Relaxed structures from a DFT study of N on O's site at the threading screw (c-type) dislocation in ZnO (P63mc)

They can include metastable forms and reference structures, such as a clean host or a free molecule. Learned potentials proposed many of the starting structures, and made any amorphous part.

The defect in the perfect supercell (NO335Zn336, charge -1), relaxed in r2SCAN:
672
Lattice="17.7938 -19.6126 0 21.0291 19.6126 0 0 0 10.4225" pbc="T T T"
Zn 19.412 1.865 0
Zn 22.648 1.865 -0.001
Zn 17.794 4.667 0
Zn 21.029 4.667 0
Zn 19.412 7.469 -0.001
O 17.794 -17.778 1.948
O 16.146 -14.925 1.947
O 19.441 -14.925 1.948
O 22.667 -14.937 1.95
O 14.544 -12.126 1.949
O 17.794 -12.132 1.93
O 21.045 -12.127 1.95
O 1.622 -0.954 1.95
O 37.201 -0.954 1.95
O 3.243 1.864 1.931
O 35.58 1.864 1.931
O 33.95 4.676 1.949
O 11.314 -12.136 1.962
O 24.274 -12.136 1.963
O 9.701 -9.336 1.969
O 12.935 -9.331 1.964
O 16.175 -9.334 1.957
O 19.414 -9.335 1.958
O 22.654 -9.332 1.964
O 25.887 -9.336 1.97
O 8.087 -6.536 1.97
O 11.321 -6.534 1.97
O 14.558 -6.535 1.968
O 17.795 -6.535 1.967
O 21.031 -6.535 1.969
O 24.268 -6.534 1.972
O 27.502 -6.536 1.974
O 30.736 -6.538 1.973
O 6.471 -3.737 1.967
O 9.706 -3.734 1.97
O 12.942 -3.735 1.972
O 16.177 -3.735 1.973
O 19.412 -3.735 1.973
O 22.648 -3.735 1.974
O 25.883 -3.735 1.974
O 29.118 -3.736 1.973
O 32.352 -3.738 1.969
O 4.856 -0.937 1.957
O 8.09 -0.934 1.966
O 11.325 -0.935 1.972
O 14.56 -0.935 1.975
O 17.795 -0.935 1.976
O 21.03 -0.935 1.977
O 24.264 -0.935 1.976
O 27.499 -0.935 1.973
O 30.733 -0.936 1.967
O 33.968 -0.938 1.958
O 6.476 1.868 1.957
O 9.709 1.867 1.968
O 12.943 1.866 1.974
O 16.178 1.866 1.977
O 19.412 1.866 1.978
O 22.646 1.866 1.977
O 25.881 1.866 1.975
O 29.115 1.866 1.969
O 32.348 1.867 1.958
O 8.099 4.671 1.965
O 11.329 4.669 1.972
O 14.562 4.668 1.977
O 17.795 4.667 1.978
O 21.029 4.667 1.978
O 24.262 4.668 1.977
O 27.495 4.669 1.972
O 30.725 4.671 1.964
O 9.712 7.473 1.971
O 12.945 7.47 1.975
O 16.178 7.469 1.977
O 19.412 7.468 1.978
O 22.646 7.469 1.977
O 25.879 7.47 1.974
O 29.112 7.472 1.97
O 11.327 10.274 1.974
O 14.56 10.271 1.975
O 17.794 10.269 1.976
O 21.029 10.269 1.975
O 24.263 10.27 1.974
O 27.497 10.272 1.972
O 16.175 13.07 1.972
O 19.411 13.069 1.971
O 22.647 13.069 1.97
O 25.882 13.071 1.97
O 17.791 15.867 1.965
O 21.029 15.866 1.963
O 24.267 15.868 1.964
Zn 17.793 -15.876 2.478
Zn 14.556 -15.877 2.553
Zn 21.032 -15.877 2.553
Zn 12.943 -13.076 2.58
Zn 16.175 -13.072 2.553
Zn 19.412 -13.072 2.552
Zn 22.645 -13.076 2.581
Zn 11.324 -10.273 2.592
Zn 14.558 -10.271 2.584
Zn 17.794 -10.282 2.575
Zn 21.03 -10.272 2.585
Zn 24.264 -10.274 2.593
Zn 27.5 -10.274 2.599
Zn 9.706 -7.47 2.597
Zn 12.941 -7.47 2.595
Zn 16.177 -7.476 2.591
Zn 19.411 -7.476 2.592
Zn 22.648 -7.471 2.596
Zn 25.883 -7.472 2.599
Zn 29.118 -7.472 2.601
Zn 4.854 -4.67 2.595
Zn 8.087 -4.667 2.597
Zn 11.322 -4.668 2.598
Zn 14.559 -4.672 2.598
Zn 17.794 -4.673 2.599
Zn 21.029 -4.673 2.6
Zn 24.266 -4.67 2.601
Zn 27.502 -4.669 2.601
Zn 30.737 -4.669 2.599
Zn 3.236 -1.869 2.585
Zn 6.467 -1.864 2.591
Zn 9.703 -1.866 2.597
Zn 12.94 -1.869 2.601
Zn 16.176 -1.871 2.602
Zn 19.412 -1.871 2.603
Zn 22.648 -1.87 2.603
Zn 25.884 -1.868 2.602
Zn 29.121 -1.867 2.599
Zn 32.357 -1.865 2.592
Zn 35.588 -1.869 2.586
Zn 1.62 0.932 2.552
Zn 4.846 0.939 2.576
Zn 8.084 0.936 2.591
Zn 11.321 0.933 2.599
Zn 14.558 0.932 2.603
Zn 17.794 0.931 2.605
Zn 21.03 0.931 2.605
Zn 24.266 0.932 2.604
Zn 27.503 0.934 2.6
Zn 30.74 0.935 2.592
Zn 33.979 0.939 2.575
Zn 37.204 0.932 2.553
Zn 6.472 3.736 2.586
Zn 9.706 3.734 2.596
Zn 12.941 3.733 2.602
Zn 16.177 3.733 2.605
Zn 19.412 3.733 2.606
Zn 22.647 3.734 2.605
Zn 25.882 3.734 2.602
Zn 29.117 3.735 2.597
Zn 32.351 3.736 2.585
Zn 8.088 6.536 2.593
Zn 11.323 6.536 2.6
Zn 14.559 6.535 2.604
Zn 17.794 6.535 2.605
Zn 21.029 6.536 2.605
Zn 24.265 6.536 2.603
Zn 27.5 6.537 2.6
Zn 30.735 6.537 2.593
Zn 12.941 9.338 2.602
Zn 16.176 9.338 2.604
Zn 19.412 9.338 2.604
Zn 22.647 9.339 2.603
Zn 25.883 9.339 2.601
Zn 29.118 9.339 2.598
Zn 14.559 12.14 2.601
Zn 17.794 12.141 2.6
Zn 21.03 12.141 2.599
Zn 24.265 12.141 2.599
Zn 27.5 12.141 2.599
Zn 16.176 14.942 2.597
Zn 19.412 14.944 2.593
Zn 22.647 14.944 2.593
Zn 21.03 17.747 2.581
O 14.545 -15.883 4.533
O 17.793 -15.876 4.477
O 21.043 -15.882 4.533
O 16.174 -13.059 4.533
O 19.413 -13.06 4.533
O 1.629 0.926 4.533
O 37.193 0.925 4.533
O 12.936 -13.072 4.559
O 22.652 -13.072 4.559
O 11.319 -10.27 4.57
O 14.555 -10.268 4.563
O 17.794 -10.269 4.555
O 21.033 -10.268 4.564
O 24.269 -10.271 4.571
O 27.503 -10.273 4.577
O 9.703 -7.47 4.576
O 12.939 -7.468 4.573
O 16.176 -7.47 4.57
O 19.413 -7.47 4.57
O 22.65 -7.469 4.575
O 25.885 -7.47 4.578
O 29.12 -7.472 4.58
O 4.853 -4.672 4.573
O 8.087 -4.669 4.575
O 11.322 -4.667 4.577
O 14.558 -4.669 4.577
O 17.794 -4.67 4.577
O 21.03 -4.669 4.578
O 24.267 -4.668 4.58
O 27.502 -4.669 4.58
O 30.736 -4.671 4.578
O 3.237 -1.873 4.563
O 6.471 -1.868 4.569
O 9.705 -1.867 4.576
O 12.941 -1.868 4.579
O 16.177 -1.869 4.581
O 19.412 -1.869 4.582
O 22.648 -1.868 4.582
O 25.883 -1.868 4.581
O 29.118 -1.868 4.577
O 32.352 -1.87 4.57
O 35.586 -1.874 4.564
O 4.855 0.933 4.556
O 8.09 0.934 4.57
O 11.324 0.934 4.578
O 14.559 0.933 4.582
O 17.794 0.932 4.583
O 21.03 0.932 4.583
O 24.264 0.932 4.582
O 27.499 0.933 4.578
O 30.734 0.933 4.571
O 33.967 0.932 4.556
O 6.477 3.737 4.564
O 9.71 3.736 4.575
O 12.944 3.734 4.581
O 16.178 3.733 4.583
O 19.412 3.733 4.584
O 22.646 3.733 4.583
O 25.88 3.734 4.581
O 29.114 3.735 4.575
O 32.346 3.736 4.563
O 8.093 6.539 4.572
O 11.327 6.537 4.579
O 14.561 6.535 4.582
O 17.795 6.535 4.584
O 21.029 6.535 4.583
O 24.263 6.535 4.582
O 27.497 6.537 4.578
O 30.73 6.539 4.571
O 12.943 9.338 4.581
O 16.177 9.336 4.582
O 19.412 9.336 4.582
O 22.646 9.336 4.581
O 25.88 9.338 4.58
O 29.115 9.34 4.576
O 14.559 12.139 4.58
O 17.794 12.137 4.579
O 21.029 12.137 4.578
O 24.264 12.138 4.578
O 27.499 12.14 4.577
O 16.176 14.939 4.575
O 19.411 14.938 4.572
O 22.647 14.938 4.571
O 21.029 17.74 4.559
Zn 17.794 -17.731 5.126
Zn 16.187 -14.949 5.127
Zn 19.4 -14.949 5.126
Zn 22.637 -14.946 5.183
Zn 17.794 -12.151 5.178
Zn 11.327 -12.143 5.194
Zn 14.565 -12.147 5.183
Zn 21.022 -12.148 5.183
Zn 24.261 -12.144 5.195
Zn 9.706 -9.339 5.202
Zn 12.942 -9.342 5.197
Zn 16.178 -9.347 5.191
Zn 19.41 -9.348 5.191
Zn 22.646 -9.343 5.198
Zn 25.882 -9.341 5.203
Zn 8.087 -6.536 5.204
Zn 11.322 -6.538 5.203
Zn 14.56 -6.542 5.201
Zn 17.794 -6.544 5.2
Zn 21.028 -6.543 5.202
Zn 24.265 -6.539 5.205
Zn 27.502 -6.538 5.207
Zn 30.737 -6.536 5.207
Zn 6.467 -3.732 5.2
Zn 9.703 -3.734 5.203
Zn 12.94 -3.737 5.205
Zn 16.176 -3.74 5.206
Zn 19.412 -3.74 5.206
Zn 22.647 -3.739 5.207
Zn 25.884 -3.736 5.207
Zn 29.121 -3.735 5.205
Zn 32.357 -3.732 5.202
Zn 1.615 -0.923 5.183
Zn 4.847 -0.927 5.191
Zn 8.083 -0.931 5.199
Zn 11.32 -0.934 5.205
Zn 14.557 -0.936 5.208
Zn 17.794 -0.937 5.209
Zn 21.03 -0.937 5.21
Zn 24.266 -0.936 5.209
Zn 27.504 -0.934 5.206
Zn 30.741 -0.932 5.2
Zn 33.977 -0.928 5.191
Zn 37.208 -0.924 5.183
Zn 3.226 1.874 5.179
Zn 6.462 1.87 5.191
Zn 9.701 1.868 5.202
Zn 12.939 1.866 5.207
Zn 16.176 1.865 5.21
Zn 19.412 1.865 5.211
Zn 22.648 1.865 5.21
Zn 25.885 1.866 5.208
Zn 29.123 1.868 5.202
Zn 32.361 1.87 5.191
Zn 35.597 1.873 5.179
Zn 8.084 4.669 5.198
Zn 11.322 4.669 5.205
Zn 14.558 4.668 5.21
Zn 17.794 4.667 5.211
Zn 21.03 4.667 5.211
Zn 24.265 4.668 5.209
Zn 27.502 4.669 5.205
Zn 30.739 4.669 5.198
Zn 33.98 4.668 5.183
Zn 9.705 7.47 5.203
Zn 12.941 7.47 5.208
Zn 16.177 7.47 5.21
Zn 19.412 7.47 5.211
Zn 22.647 7.47 5.21
Zn 25.883 7.471 5.207
Zn 29.119 7.471 5.203
Zn 11.324 10.273 5.207
Zn 14.56 10.273 5.208
Zn 17.795 10.273 5.208
Zn 21.03 10.273 5.208
Zn 24.264 10.273 5.207
Zn 27.5 10.273 5.205
Zn 16.178 13.076 5.205
Zn 19.413 13.076 5.204
Zn 22.646 13.077 5.203
Zn 25.881 13.077 5.204
Zn 17.797 15.88 5.198
Zn 21.03 15.882 5.195
Zn 24.262 15.881 5.197
O 17.794 -17.755 7.086
O 16.166 -14.937 7.087
O 19.421 -14.937 7.086
O 22.65 -14.942 7.159
O 11.319 -12.138 7.172
O 14.556 -12.139 7.159
O 17.794 -12.145 7.155
O 21.032 -12.139 7.159
O 24.269 -12.139 7.172
O 9.703 -9.337 7.18
O 12.939 -9.337 7.174
O 16.178 -9.339 7.169
O 19.411 -9.339 7.169
O 22.649 -9.337 7.175
O 25.885 -9.338 7.181
O 8.087 -6.536 7.182
O 11.323 -6.535 7.181
O 14.56 -6.537 7.179
O 17.795 -6.537 7.178
O 21.029 -6.538 7.18
O 24.266 -6.536 7.183
O 27.501 -6.537 7.185
O 30.736 -6.538 7.185
O 6.471 -3.735 7.179
O 9.706 -3.735 7.182
O 12.942 -3.736 7.183
O 16.177 -3.736 7.184
O 19.412 -3.736 7.185
O 22.647 -3.736 7.186
O 25.883 -3.736 7.186
O 29.118 -3.736 7.184
O 32.353 -3.736 7.18
O 1.618 -0.936 7.159
O 4.853 -0.932 7.169
O 8.088 -0.933 7.178
O 11.324 -0.935 7.183
O 14.56 -0.935 7.186
O 17.795 -0.935 7.188
O 21.029 -0.935 7.188
O 24.265 -0.935 7.187
O 27.5 -0.935 7.184
O 30.735 -0.935 7.179
O 33.97 -0.933 7.169
O 37.205 -0.936 7.159
O 3.232 1.87 7.155
O 6.47 1.867 7.169
O 9.707 1.867 7.18
O 12.942 1.866 7.186
O 16.177 1.866 7.189
O 19.412 1.866 7.189
O 22.647 1.866 7.189
O 25.882 1.866 7.186
O 29.117 1.866 7.181
O 32.353 1.867 7.169
O 35.591 1.87 7.155
O 8.092 4.67 7.175
O 11.326 4.669 7.184
O 14.56 4.668 7.188
O 17.795 4.667 7.189
O 21.029 4.667 7.189
O 24.263 4.668 7.188
O 27.497 4.668 7.183
O 30.732 4.67 7.175
O 33.967 4.671 7.159
O 9.71 7.472 7.182
O 12.943 7.47 7.186
O 16.177 7.469 7.188
O 19.412 7.469 7.189
O 22.646 7.469 7.188
O 25.88 7.47 7.186
O 29.114 7.472 7.181
O 11.326 10.273 7.185
O 14.56 10.271 7.187
O 17.794 10.27 7.187
O 21.029 10.27 7.186
O 24.264 10.271 7.185
O 27.498 10.273 7.183
O 16.176 13.072 7.183
O 19.411 13.071 7.182
O 22.647 13.072 7.181
O 25.882 13.074 7.182
O 17.793 15.874 7.176
O 21.029 15.872 7.172
O 24.265 15.875 7.175
Zn 14.587 -15.864 7.783
Zn 17.794 -15.877 7.828
Zn 21 -15.865 7.783
Zn 12.948 -13.078 7.79
Zn 16.18 -13.105 7.782
Zn 19.407 -13.107 7.782
Zn 22.64 -13.08 7.79
Zn 11.326 -10.275 7.803
Zn 14.562 -10.283 7.796
Zn 17.794 -10.291 7.794
Zn 21.026 -10.284 7.796
Zn 24.262 -10.277 7.803
Zn 27.499 -10.275 7.81
Zn 9.706 -7.471 7.808
Zn 12.942 -7.474 7.805
Zn 16.178 -7.48 7.804
Zn 19.41 -7.481 7.804
Zn 22.646 -7.476 7.807
Zn 25.882 -7.473 7.81
Zn 29.118 -7.471 7.812
Zn 4.851 -4.666 7.806
Zn 8.086 -4.667 7.808
Zn 11.322 -4.669 7.809
Zn 14.559 -4.674 7.81
Zn 17.794 -4.675 7.81
Zn 21.029 -4.675 7.811
Zn 24.265 -4.671 7.812
Zn 27.502 -4.669 7.812
Zn 30.738 -4.667 7.81
Zn 3.229 -1.859 7.796
Zn 6.463 -1.862 7.803
Zn 9.701 -1.866 7.808
Zn 12.939 -1.869 7.812
Zn 16.176 -1.871 7.813
Zn 19.412 -1.872 7.814
Zn 22.648 -1.871 7.814
Zn 25.885 -1.868 7.813
Zn 29.122 -1.866 7.81
Zn 32.36 -1.863 7.804
Zn 35.595 -1.859 7.796
Zn 4.837 0.943 7.794
Zn 8.079 0.937 7.804
Zn 11.32 0.933 7.811
Zn 14.557 0.932 7.814
Zn 17.794 0.931 7.816
Zn 21.03 0.931 7.816
Zn 24.267 0.932 7.815
Zn 27.504 0.934 7.811
Zn 30.744 0.937 7.804
Zn 33.986 0.943 7.794
Zn 1.593 0.954 7.783
Zn 37.231 0.954 7.782
Zn 6.46 3.737 7.796
Zn 9.701 3.735 7.807
Zn 12.94 3.734 7.813
Zn 16.176 3.733 7.816
Zn 19.412 3.733 7.817
Zn 22.648 3.734 7.816
Zn 25.884 3.734 7.813
Zn 29.122 3.735 7.807
Zn 32.364 3.737 7.796
Zn 8.084 6.535 7.804
Zn 11.322 6.536 7.811
Zn 14.558 6.536 7.815
Zn 17.794 6.536 7.816
Zn 21.03 6.536 7.816
Zn 24.265 6.536 7.814
Zn 27.502 6.536 7.811
Zn 30.739 6.536 7.803
Zn 12.941 9.338 7.813
Zn 16.177 9.338 7.814
Zn 19.412 9.339 7.814
Zn 22.647 9.339 7.814
Zn 25.883 9.339 7.812
Zn 29.119 9.339 7.808
Zn 14.56 12.142 7.812
Zn 17.795 12.142 7.811
Zn 21.03 12.143 7.81
Zn 24.265 12.143 7.81
Zn 27.5 12.142 7.809
Zn 16.179 14.946 7.807
Zn 19.413 14.947 7.804
Zn 22.646 14.947 7.803
Zn 21.03 17.754 7.79
N 17.794 -15.876 9.743
O 14.52 -15.865 9.754
O 21.068 -15.865 9.754
O 12.921 -13.063 9.768
O 22.667 -13.063 9.768
O 16.147 -13.047 9.754
O 19.441 -13.047 9.754
O 11.315 -10.266 9.781
O 14.548 -10.258 9.773
O 17.795 -10.273 9.771
O 21.041 -10.258 9.773
O 24.274 -10.266 9.782
O 27.506 -10.271 9.788
O 9.702 -7.467 9.786
O 12.937 -7.463 9.783
O 16.176 -7.471 9.782
O 19.413 -7.471 9.782
O 22.652 -7.464 9.785
O 25.887 -7.467 9.789
O 29.12 -7.471 9.79
O 4.856 -4.676 9.783
O 8.087 -4.668 9.786
O 11.321 -4.666 9.787
O 14.558 -4.669 9.788
O 17.794 -4.67 9.788
O 21.03 -4.669 9.79
O 24.267 -4.666 9.79
O 27.502 -4.668 9.79
O 30.736 -4.67 9.789
O 3.242 -1.884 9.773
O 6.47 -1.868 9.781
O 9.705 -1.866 9.787
O 12.941 -1.868 9.79
O 16.177 -1.869 9.792
O 19.412 -1.869 9.793
O 22.648 -1.868 9.793
O 25.884 -1.867 9.792
O 29.119 -1.868 9.788
O 32.354 -1.869 9.782
O 35.581 -1.885 9.773
O 1.627 0.895 9.754
O 4.853 0.935 9.77
O 8.089 0.935 9.782
O 11.325 0.934 9.789
O 14.56 0.932 9.793
O 17.795 0.932 9.794
O 21.029 0.932 9.795
O 24.264 0.932 9.793
O 27.5 0.933 9.79
O 30.735 0.934 9.782
O 33.971 0.933 9.771
O 37.196 0.895 9.754
O 6.489 3.738 9.773
O 9.715 3.735 9.785
O 12.946 3.734 9.791
O 16.178 3.733 9.794
O 19.412 3.733 9.795
O 22.645 3.733 9.794
O 25.878 3.733 9.791
O 29.109 3.735 9.785
O 32.334 3.737 9.773
O 8.1 6.541 9.782
O 11.33 6.537 9.789
O 14.562 6.535 9.793
O 17.795 6.534 9.795
O 21.029 6.534 9.794
O 24.262 6.535 9.793
O 27.494 6.536 9.789
O 30.724 6.54 9.782
O 12.944 9.338 9.792
O 16.177 9.335 9.793
O 19.411 9.335 9.793
O 22.646 9.335 9.792
O 25.88 9.337 9.79
O 29.113 9.34 9.787
O 14.559 12.137 9.79
O 17.793 12.134 9.789
O 21.029 12.134 9.789
O 24.265 12.135 9.788
O 27.499 12.139 9.788
O 16.173 14.935 9.785
O 19.41 14.931 9.782
O 22.649 14.931 9.782
O 21.029 17.721 9.768
Zn 17.793 -17.683 10.353
Zn 16.229 -14.973 10.352
Zn 19.358 -14.972 10.353
Zn 22.652 -14.936 10.393
Zn 17.794 -12.173 10.368
Zn 11.317 -12.137 10.406
Zn 14.55 -12.139 10.392
Zn 21.039 -12.139 10.393
Zn 24.271 -12.138 10.407
Zn 16.178 -9.351 10.4
Zn 19.41 -9.352 10.4
Zn 9.702 -9.336 10.413
Zn 12.937 -9.336 10.407
Zn 22.651 -9.338 10.408
Zn 25.886 -9.338 10.414
Zn 8.085 -6.534 10.415
Zn 11.321 -6.535 10.414
Zn 14.56 -6.542 10.411
Zn 17.794 -6.545 10.411
Zn 21.028 -6.543 10.412
Zn 24.267 -6.537 10.416
Zn 27.503 -6.536 10.418
Zn 30.738 -6.536 10.417
Zn 6.466 -3.731 10.411
Zn 9.702 -3.733 10.414
Zn 12.94 -3.737 10.416
Zn 16.176 -3.74 10.417
Zn 19.411 -3.74 10.417
Zn 22.647 -3.739 10.418
Zn 25.885 -3.736 10.418
Zn 29.122 -3.734 10.416
Zn 32.357 -3.732 10.412
Zn 1.614 -0.941 10.393
Zn 4.843 -0.925 10.4
Zn 8.081 -0.93 10.409
Zn 11.32 -0.934 10.416
Zn 14.558 -0.937 10.419
Zn 17.794 -0.938 10.42
Zn 21.03 -0.937 10.421
Zn 24.266 -0.936 10.42
Zn 27.504 -0.934 10.417
Zn 30.742 -0.931 10.411
Zn 33.981 -0.926 10.401
Zn 37.209 -0.942 10.393
Zn 3.207 1.885 10.368
Zn 6.458 1.873 10.4
Zn 9.7 1.868 10.412
Zn 12.939 1.866 10.418
Zn 16.176 1.865 10.421
Zn 25.885 1.866 10.419
Zn 29.123 1.868 10.412
Zn 32.365 1.872 10.4
Zn 35.616 1.884 10.368
Zn 8.091 4.671 10.408
Zn 11.325 4.669 10.417
Zn 14.559 4.668 10.421
Zn 24.264 4.668 10.421
Zn 27.499 4.669 10.416
Zn 30.732 4.671 10.408
Zn 33.965 4.676 10.392
Zn 9.71 7.472 10.415
Zn 12.943 7.471 10.419
Zn 16.177 7.469 10.421
Zn 22.647 7.469 10.421
Zn 25.881 7.47 10.419
Zn 29.115 7.472 10.414
Zn 11.326 10.274 10.418
Zn 14.56 10.272 10.42
Zn 17.795 10.271 10.42
Zn 21.029 10.271 10.419
Zn 24.264 10.271 10.418
Zn 27.498 10.273 10.416
Zn 16.177 13.073 10.416
Zn 19.412 13.071 10.415
Zn 22.647 13.072 10.415
Zn 25.881 13.074 10.415
Zn 17.795 15.873 10.409
Zn 21.029 15.87 10.407
Zn 24.264 15.874 10.408
